Relaxed structures from a DFT study of Ge on Rh's site at the coherent twin boundary on (111) in Rh (Fm-3m)

They can include metastable forms and reference structures, such as a clean host or a free molecule. Learned potentials proposed many of the starting structures, and made any amorphous part.

A guest at one site (GeRh191), relaxed in r2SCAN:
192
Lattice="8.0634 -4.6554 0 0 9.3109 0 0 0 35.1183" pbc="T T T"
Rh 4.032 -2.328 -0.002
Rh 6.724 -2.336 -0.002
Ge 0 0 -0.002
Rh 2.678 0 -0.002
Rh 5.376 0 -0.002
Rh 1.339 2.32 -0.002
Rh 4.032 2.328 -0.002
Rh 6.724 2.336 -0.002
Rh 0 4.655 -0.002
Rh 2.688 4.655 -0.002
Rh 5.385 4.655 -0.002
Rh 1.339 6.991 -0.002
Rh 5.375 -3.103 2.194
Rh 1.342 -0.775 2.195
Rh 4.033 -0.78 2.192
Rh 6.723 -0.773 2.192
Rh 0 1.55 2.195
Rh 2.689 1.552 2.194
Rh 5.371 1.553 2.192
Rh 1.341 3.883 2.192
Rh 4.03 3.875 2.192
Rh 6.721 3.88 2.195
Rh 0 6.206 2.194
Rh 2.692 6.208 2.192
Rh 6.721 -3.88 4.392
Rh 2.692 -1.554 4.399
Rh 5.381 -1.553 4.39
Rh 1.342 0.775 4.392
Rh 4.028 0.772 4.39
Rh 6.718 0.781 4.39
Rh 0 3.108 4.399
Rh 2.683 3.103 4.39
Rh 5.372 3.101 4.399
Rh 1.346 5.436 4.39
Rh 4.035 5.427 4.39
Rh 0 7.761 4.392
Rh 4.03 -2.327 6.574
Rh 6.719 -2.328 6.581
Rh 0 0 6.576
Rh 2.688 0.001 6.581
Rh 5.376 0 6.579
Rh 1.345 2.328 6.581
Rh 4.033 2.329 6.574
Rh 6.72 2.327 6.581
Rh 0 4.654 6.574
Rh 2.688 4.655 6.579
Rh 5.375 4.656 6.581
Rh 1.343 6.982 6.581
Rh 5.376 -3.104 8.776
Rh 1.343 -0.776 8.778
Rh 4.031 -0.776 8.779
Rh 6.72 -0.776 8.779
Rh 0 1.551 8.778
Rh 2.688 1.552 8.776
Rh 5.376 1.552 8.779
Rh 1.344 3.879 8.779
Rh 4.032 3.88 8.779
Rh 6.72 3.88 8.778
Rh 0 6.207 8.776
Rh 2.688 6.207 8.779
Rh 4.032 -2.328 10.978
Rh 6.72 -2.327 10.979
Rh 0 0 10.978
Rh 2.688 0 10.979
Rh 5.376 0 10.977
Rh 1.344 2.328 10.979
Rh 4.032 2.328 10.978
Rh 6.719 2.328 10.979
Rh 0 4.655 10.978
Rh 2.688 4.655 10.977
Rh 5.375 4.655 10.979
Rh 1.344 6.983 10.979
Rh 6.719 -3.879 13.165
Rh 2.688 -1.552 13.166
Rh 5.376 -1.552 13.165
Rh 1.344 0.776 13.165
Rh 4.032 0.776 13.165
Rh 6.719 0.776 13.165
Rh 0 3.104 13.166
Rh 2.688 3.104 13.165
Rh 5.376 3.104 13.166
Rh 1.344 5.431 13.165
Rh 4.032 5.431 13.165
Rh 0 7.759 13.165
Rh 5.376 -3.104 15.362
Rh 1.344 -0.776 15.362
Rh 4.032 -0.776 15.362
Rh 6.72 -0.776 15.362
Rh 0 1.552 15.362
Rh 2.687 1.552 15.362
Rh 5.375 1.552 15.362
Rh 1.344 3.88 15.362
Rh 4.032 3.879 15.362
Rh 6.719 3.879 15.362
Rh 0 6.208 15.362
Rh 2.688 6.207 15.362
Rh 4.032 -2.328 17.557
Rh 6.72 -2.328 17.557
Rh 0 0 17.557
Rh 2.688 0 17.557
Rh 5.376 0 17.557
Rh 1.344 2.328 17.557
Rh 4.032 2.328 17.557
Rh 6.72 2.328 17.557
Rh 0 4.655 17.557
Rh 2.688 4.655 17.557
Rh 5.376 4.655 17.557
Rh 1.344 6.983 17.557
Rh 6.719 -3.879 19.752
Rh 2.687 -1.552 19.752
Rh 5.375 -1.552 19.752
Rh 1.344 0.776 19.752
Rh 4.032 0.776 19.752
Rh 6.72 0.776 19.752
Rh 0 3.103 19.752
Rh 2.688 3.104 19.752
Rh 5.376 3.104 19.752
Rh 1.344 5.431 19.752
Rh 4.032 5.432 19.752
Rh 0 7.759 19.752
Rh 5.376 -3.104 21.948
Rh 1.344 -0.776 21.948
Rh 4.032 -0.776 21.948
Rh 6.719 -0.776 21.948
Rh 0 1.552 21.948
Rh 2.688 1.552 21.948
Rh 5.376 1.552 21.948
Rh 1.344 3.88 21.948
Rh 4.032 3.88 21.948
Rh 6.719 3.879 21.948
Rh 0 6.207 21.948
Rh 2.688 6.207 21.948
Rh 4.032 -2.328 24.136
Rh 6.719 -2.328 24.135
Rh 0 0 24.136
Rh 2.688 0 24.135
Rh 5.376 0 24.137
Rh 1.344 2.328 24.135
Rh 4.032 2.328 24.136
Rh 6.72 2.327 24.135
Rh 0 4.656 24.136
Rh 2.688 4.655 24.137
Rh 5.375 4.656 24.135
Rh 1.344 6.983 24.135
Rh 6.72 -3.88 26.336
Rh 2.688 -1.552 26.338
Rh 5.376 -1.552 26.335
Rh 1.343 0.776 26.336
Rh 4.031 0.776 26.335
Rh 6.72 0.776 26.335
Rh 0 3.104 26.338
Rh 2.688 3.103 26.335
Rh 5.376 3.104 26.338
Rh 1.344 5.432 26.335
Rh 4.032 5.431 26.335
Rh 0 7.76 26.336
Rh 4.033 -2.329 28.54
Rh 6.72 -2.327 28.533
Rh 0 0 28.538
Rh 2.688 -0.001 28.533
Rh 5.376 0 28.535
Rh 1.343 2.328 28.533
Rh 4.03 2.327 28.54
Rh 6.719 2.328 28.533
Rh 0 4.657 28.54
Rh 2.688 4.655 28.535
Rh 5.375 4.654 28.533
Rh 1.345 6.983 28.533
Rh 5.372 -3.101 30.715
Rh 1.342 -0.775 30.722
Rh 4.028 -0.772 30.724
Rh 6.718 -0.781 30.724
Rh 0 1.55 30.722
Rh 2.692 1.554 30.715
Rh 5.381 1.553 30.724
Rh 1.346 3.875 30.724
Rh 4.035 3.884 30.724
Rh 6.721 3.88 30.722
Rh 0 6.203 30.715
Rh 2.683 6.208 30.724
Rh 6.721 -3.88 32.919
Rh 2.689 -1.552 32.92
Rh 5.371 -1.553 32.922
Rh 1.342 0.775 32.919
Rh 4.033 0.78 32.922
Rh 6.723 0.773 32.922
Rh 0 3.104 32.92
Rh 2.692 3.103 32.922
Rh 5.375 3.103 32.92
Rh 1.341 5.428 32.922
Rh 4.03 5.436 32.922
Rh 0 7.761 32.919
